Relaxed structures from a DFT study of acetylacetone (enol) adsorbed on bare GaN(10-10)

They can include metastable forms and reference structures, such as a clean host or a free molecule. Learned potentials proposed many of the starting structures, and made any amorphous part.

A slab (C5Ga48H8N48O2), relaxed in r2SCAN+rVV10 with the first 48 atoms held:
111
Lattice="10.8451 0 0 -4.9375 9.0948 0 0 0 30" pbc="T T F"
N 8.517 0.959 5
N 0.464 2.475 5
N 3.256 3.991 5
N 6.048 5.507 5
N -2.005 7.022 5
N 0.787 8.538 5
Ga 1.319 0.9 5.248
Ga 4.111 2.416 5.248
Ga 6.903 3.932 5.249
Ga -1.15 5.448 5.248
Ga 1.642 6.963 5.248
Ga 4.434 8.479 5.248
Ga 6.825 0.746 5.797
Ga -1.228 2.262 5.797
Ga 1.564 3.777 5.797
Ga 4.356 5.293 5.797
Ga -3.697 6.809 5.797
Ga -0.904 8.325 5.797
N 3.105 0.939 5.881
N 5.897 2.455 5.882
N -2.155 3.97 5.882
N 0.637 5.486 5.881
N 3.429 7.002 5.881
N -4.624 8.518 5.881
N 7.118 0.207 7.729
N -0.935 1.723 7.729
N 1.857 3.238 7.729
N 4.649 4.754 7.729
N -3.404 6.27 7.729
N -0.612 7.786 7.729
Ga -0.011 0.02 7.779
Ga 2.781 1.536 7.779
Ga 5.574 3.052 7.779
Ga -2.48 4.567 7.779
Ga 0.313 6.083 7.779
Ga 3.105 7.599 7.779
N 1.699 0.199 8.649
Ga 8.215 1.515 8.622
N 4.491 1.715 8.649
Ga 0.163 3.03 8.622
N 7.283 3.232 8.65
Ga 2.955 4.546 8.622
N -0.769 4.747 8.649
Ga 5.747 6.062 8.622
N 2.023 6.262 8.649
Ga -2.306 7.577 8.622
N 4.815 7.778 8.649
Ga 0.486 9.093 8.622
Ga 1.404 0.757 10.499
N 8.51 0.954 10.477
Ga 4.186 2.271 10.507
N 0.468 2.471 10.477
Ga 6.977 3.794 10.504
N 3.26 3.996 10.482
Ga -1.069 5.317 10.505
N 6.048 5.505 10.47
Ga 1.724 6.824 10.521
N -2.003 7.025 10.473
Ga 4.503 8.338 10.491
N 0.779 8.53 10.495
Ga 9.592 2.303 11.327
Ga 1.545 3.816 11.343
Ga 6.8 0.775 11.35
N 3.092 0.96 11.398
N 5.884 2.478 11.397
N -2.167 3.999 11.383
Ga 4.358 5.325 11.362
N 0.624 5.52 11.414
Ga -3.705 6.827 11.364
N 3.436 7.039 11.438
Ga -0.938 8.338 11.392
N 6.197 8.531 11.371
Ga 0.034 0.015 13.217
N 9.908 1.695 13.21
N 1.869 3.209 13.233
N 4.658 4.723 13.235
N -3.387 6.255 13.185
N 7.133 0.184 13.264
Ga 2.796 1.496 13.318
Ga 5.581 3.01 13.321
Ga -2.455 4.559 13.301
Ga 3.119 7.571 13.335
N -0.635 7.754 13.296
Ga 0.318 6.062 13.359
Ga 5.33 0.129 13.887
Ga 8.132 1.683 13.867
Ga 0.083 3.157 13.859
Ga 2.875 4.679 13.856
Ga 5.777 6.034 14.041
N 1.673 0.219 14.091
N 4.486 1.713 14.13
N 7.278 3.258 14.119
N -0.766 4.729 14.128
N 2.036 6.261 14.142
Ga -2.411 7.662 14.089
N 4.879 7.778 14.164
H 0.724 0.04 15.502
C 5.117 7.856 15.69
O -2.643 7.054 15.912
C 5.862 6.519 16.067
O 5.794 9.015 16.051
H 3.167 7.041 16.22
H 3.265 8.809 16.172
C 7.243 6.333 16.352
C 3.802 7.896 16.449
H -2.371 4.64 16.662
H 5.233 5.853 16.654
C 7.667 5.16 17.18
H 6.851 4.474 17.394
H 4.006 7.94 17.519
H -2.773 5.545 18.12

A slab (C5Ga48H8N48O2), relaxed in r2SCAN+rVV10 with the first 48 atoms held:
111
Lattice="10.8451 0 0 -4.9375 9.0948 0 0 0 30" pbc="T T F"
N 8.517 0.959 5
N 0.464 2.475 5
N 3.256 3.991 5
N 6.048 5.507 5
N -2.005 7.022 5
N 0.787 8.538 5
Ga 1.319 0.9 5.248
Ga 4.111 2.416 5.248
Ga 6.903 3.932 5.249
Ga -1.15 5.448 5.248
Ga 1.642 6.963 5.248
Ga 4.434 8.479 5.248
Ga 6.825 0.746 5.797
Ga -1.228 2.262 5.797
Ga 1.564 3.777 5.797
Ga 4.356 5.293 5.797
Ga -3.697 6.809 5.797
Ga -0.904 8.325 5.797
N 3.105 0.939 5.881
N 5.897 2.455 5.882
N -2.155 3.97 5.882
N 0.637 5.486 5.881
N 3.429 7.002 5.881
N -4.624 8.518 5.881
N 7.118 0.207 7.729
N -0.935 1.723 7.729
N 1.857 3.238 7.729
N 4.649 4.754 7.729
N -3.404 6.27 7.729
N -0.612 7.786 7.729
Ga -0.011 0.02 7.779
Ga 2.781 1.536 7.779
Ga 5.574 3.052 7.779
Ga -2.48 4.567 7.779
Ga 0.313 6.083 7.779
Ga 3.105 7.599 7.779
N 1.699 0.199 8.649
Ga 8.215 1.515 8.622
N 4.491 1.715 8.649
Ga 0.163 3.03 8.622
N 7.283 3.232 8.65
Ga 2.955 4.546 8.622
N -0.769 4.747 8.649
Ga 5.747 6.062 8.622
N 2.023 6.262 8.649
Ga -2.306 7.577 8.622
N 4.815 7.778 8.649
Ga 0.486 9.093 8.622
Ga 1.388 0.757 10.506
N 8.518 0.955 10.473
Ga 4.188 2.276 10.505
N 0.462 2.476 10.481
Ga 6.978 3.8 10.495
N 3.272 3.998 10.487
Ga -1.077 5.305 10.508
N 6.046 5.504 10.47
Ga 1.729 6.821 10.515
N -2.009 7.016 10.467
Ga 4.51 8.334 10.507
N 0.791 8.537 10.481
Ga 1.555 3.812 11.338
Ga -0.928 8.35 11.333
Ga 6.825 0.762 11.356
N 3.088 0.961 11.388
Ga 9.6 2.274 11.357
N 5.905 2.479 11.406
N 8.664 3.978 11.414
Ga 4.36 5.343 11.388
N 0.623 5.51 11.395
Ga 7.112 6.847 11.35
N 3.421 7.037 11.421
N 6.194 8.553 11.405
N 7.152 0.179 13.246
N 9.899 1.688 13.245
N 1.867 3.211 13.239
N -3.394 6.276 13.169
N -0.602 7.753 13.23
Ga 2.778 1.492 13.314
Ga 5.516 3.03 13.26
Ga -2.454 4.61 13.279
N 4.667 4.751 13.258
Ga 0.336 6.056 13.321
Ga 5.896 9.028 13.347
Ga 3.189 7.546 13.371
Ga 5.354 0.12 13.838
Ga 0.075 3.169 13.843
Ga 2.88 4.696 13.865
Ga -2.397 7.716 13.856
Ga 8.149 1.603 13.983
N 1.688 0.202 14.141
N 4.488 1.689 14.076
N -0.773 4.748 14.111
N 2.02 6.268 14.136
N 7.229 3.273 14.193
Ga 5.794 6.072 14.216
N 4.857 7.728 14.244
C 7.035 3.792 15.626
O 6.73 5.153 15.602
O 8.482 1.217 15.929
H 9.108 0.464 15.969
H 4.959 3.229 15.953
C 5.935 3.061 16.404
C 8.35 3.556 16.376
H 6.095 1.983 16.459
C 9.001 2.406 16.542
H 0.193 1.74 16.564
H -2.049 4.435 16.824
C -0.557 2.171 17.242
H 5.936 3.474 17.413
H -0.171 3.106 17.641
H -0.678 1.462 18.068

A slab (C5Ga48H8N48O2), relaxed in r2SCAN+rVV10 with the first 48 atoms held:
111
Lattice="10.8451 0 0 -4.9375 9.0948 0 0 0 30" pbc="T T F"
N 8.517 0.959 5
N 0.464 2.475 5
N 3.256 3.991 5
N 6.048 5.507 5
N -2.005 7.022 5
N 0.787 8.538 5
Ga 1.319 0.9 5.248
Ga 4.111 2.416 5.248
Ga 6.903 3.932 5.249
Ga -1.15 5.448 5.248
Ga 1.642 6.963 5.248
Ga 4.434 8.479 5.248
Ga 6.825 0.746 5.797
Ga -1.228 2.262 5.797
Ga 1.564 3.777 5.797
Ga 4.356 5.293 5.797
Ga -3.697 6.809 5.797
Ga -0.904 8.325 5.797
N 3.105 0.939 5.881
N 5.897 2.455 5.882
N -2.155 3.97 5.882
N 0.637 5.486 5.881
N 3.429 7.002 5.881
N -4.624 8.518 5.881
N 7.118 0.207 7.729
N -0.935 1.723 7.729
N 1.857 3.238 7.729
N 4.649 4.754 7.729
N -3.404 6.27 7.729
N -0.612 7.786 7.729
Ga -0.011 0.02 7.779
Ga 2.781 1.536 7.779
Ga 5.574 3.052 7.779
Ga -2.48 4.567 7.779
Ga 0.313 6.083 7.779
Ga 3.105 7.599 7.779
N 1.699 0.199 8.649
Ga 8.215 1.515 8.622
N 4.491 1.715 8.649
Ga 0.163 3.03 8.622
N 7.283 3.232 8.65
Ga 2.955 4.546 8.622
N -0.769 4.747 8.649
Ga 5.747 6.062 8.622
N 2.023 6.262 8.649
Ga -2.306 7.577 8.622
N 4.815 7.778 8.649
Ga 0.486 9.093 8.622
Ga 1.404 0.753 10.503
N 8.51 0.955 10.478
Ga 4.187 2.274 10.505
N 0.471 2.472 10.479
Ga 6.977 3.796 10.505
N 3.264 3.998 10.486
Ga -1.069 5.317 10.504
N 6.052 5.508 10.473
Ga 1.716 6.821 10.51
N -2.004 7.023 10.474
Ga 4.506 8.338 10.492
N 0.775 8.53 10.493
Ga 6.792 0.781 11.34
Ga -1.246 2.298 11.328
Ga 1.551 3.816 11.346
N 3.097 0.963 11.389
N 5.879 2.486 11.402
N -2.163 3.997 11.383
Ga 4.366 5.322 11.372
N 0.623 5.517 11.413
Ga -3.703 6.833 11.374
N 3.427 7.027 11.412
Ga -0.944 8.338 11.396
N 6.195 8.533 11.379
Ga 0.065 0.009 13.245
N 7.128 0.173 13.245
N 9.924 1.685 13.222
N 1.877 3.216 13.238
N -3.395 6.263 13.198
Ga 2.797 1.489 13.31
Ga 5.58 3.027 13.337
Ga -2.465 4.559 13.289
N 4.671 4.753 13.267
Ga 3.083 7.551 13.284
N -0.633 7.751 13.295
Ga 0.318 6.061 13.354
Ga 8.134 1.667 13.83
Ga 5.329 0.132 13.872
Ga 0.088 3.162 13.852
Ga 2.883 4.686 13.875
N 1.699 0.207 14.079
N 4.487 1.716 14.135
N 7.294 3.235 14.095
N -0.774 4.731 14.134
Ga 5.773 6.094 14.077
Ga -2.398 7.64 14.146
N 4.828 7.766 14.101
N 2.026 6.264 14.153
H 4.778 8.021 15.09
O 6.326 5.609 15.857
C -2.678 7.074 16.216
C 7.489 5.809 16.322
H 3.143 0.533 16.538
H -1.771 4.457 16.454
H -1.685 7.05 16.666
C -3.47 8.273 16.666
O 6.16 8.317 16.677
H 7.517 3.801 17.023
C 8.158 4.677 17.017
C 2.305 0.31 17.202
H 1.685 1.196 17.315
H -2.391 4.966 18.028
H 2.709 0.025 18.179

A slab (C5Ga48H8N48O2), relaxed in r2SCAN+rVV10 with the first 48 atoms held:
111
Lattice="10.8451 0 0 -4.9375 9.0948 0 0 0 30" pbc="T T F"
N 8.517 0.959 5
N 0.464 2.475 5
N 3.256 3.991 5
N 6.048 5.507 5
N -2.005 7.022 5
N 0.787 8.538 5
Ga 1.319 0.9 5.248
Ga 4.111 2.416 5.248
Ga 6.903 3.932 5.249
Ga -1.15 5.448 5.248
Ga 1.642 6.963 5.248
Ga 4.434 8.479 5.248
Ga 6.825 0.746 5.797
Ga -1.228 2.262 5.797
Ga 1.564 3.777 5.797
Ga 4.356 5.293 5.797
Ga -3.697 6.809 5.797
Ga -0.904 8.325 5.797
N 3.105 0.939 5.881
N 5.897 2.455 5.882
N -2.155 3.97 5.882
N 0.637 5.486 5.881
N 3.429 7.002 5.881
N -4.624 8.518 5.881
N 7.118 0.207 7.729
N -0.935 1.723 7.729
N 1.857 3.238 7.729
N 4.649 4.754 7.729
N -3.404 6.27 7.729
N -0.612 7.786 7.729
Ga -0.011 0.02 7.779
Ga 2.781 1.536 7.779
Ga 5.574 3.052 7.779
Ga -2.48 4.567 7.779
Ga 0.313 6.083 7.779
Ga 3.105 7.599 7.779
N 1.699 0.199 8.649
Ga 8.215 1.515 8.622
N 4.491 1.715 8.649
Ga 0.163 3.03 8.622
N 7.283 3.232 8.65
Ga 2.955 4.546 8.622
N -0.769 4.747 8.649
Ga 5.747 6.062 8.622
N 2.023 6.262 8.649
Ga -2.306 7.577 8.622
N 4.815 7.778 8.649
Ga 0.486 9.093 8.622
Ga 1.403 0.752 10.506
N 8.513 0.956 10.479
Ga 4.18 2.271 10.506
N 0.469 2.47 10.48
Ga 6.979 3.798 10.504
N 3.262 3.997 10.482
Ga -1.072 5.315 10.506
N 6.053 5.511 10.475
Ga 1.716 6.822 10.505
N -2.007 7.023 10.475
Ga 4.511 8.339 10.494
N 0.778 8.532 10.486
Ga 6.795 0.779 11.336
Ga -1.248 2.301 11.333
Ga 1.552 3.812 11.346
N 3.09 0.964 11.403
N 5.88 2.482 11.391
N -2.167 3.999 11.392
Ga 4.363 5.323 11.365
N 0.627 5.515 11.406
Ga -3.701 6.829 11.388
N 3.425 7.03 11.406
Ga -0.941 8.343 11.386
N 6.197 8.532 11.392
N 7.13 0.18 13.246
N 9.919 1.686 13.231
N 1.878 3.213 13.239
N 4.664 4.752 13.246
N -3.39 6.27 13.225
Ga 0.067 0.011 13.26
Ga 2.788 1.483 13.341
Ga 5.57 3.027 13.305
Ga -2.465 4.569 13.313
Ga 0.317 6.069 13.334
Ga 3.081 7.553 13.274
N -0.624 7.764 13.263
Ga 8.124 1.682 13.83
Ga 5.326 0.136 13.872
Ga 0.09 3.164 13.852
Ga 2.881 4.69 13.868
N 1.683 0.209 14.142
N 4.491 1.724 14.135
N 7.272 3.248 14.099
N -0.763 4.734 14.117
Ga 5.774 6.074 14.092
Ga -2.382 7.669 14.125
N 4.827 7.76 14.099
N 2.022 6.269 14.152
H 4.715 8.007 15.083
O 6.046 5.786 15.923
O -2.151 7.075 15.916
H 5.475 3.217 16.302
H 0.235 6.133 16.379
C 6.711 4.916 16.61
C -1.876 6.04 16.605
C 8.058 5.024 16.941
C 5.906 3.773 17.14
C -0.494 5.992 17.181
H 8.454 4.224 17.55
H 5.076 4.17 17.73
H -0.287 5.06 17.704
H 6.494 3.093 17.753
H -0.383 6.827 17.878
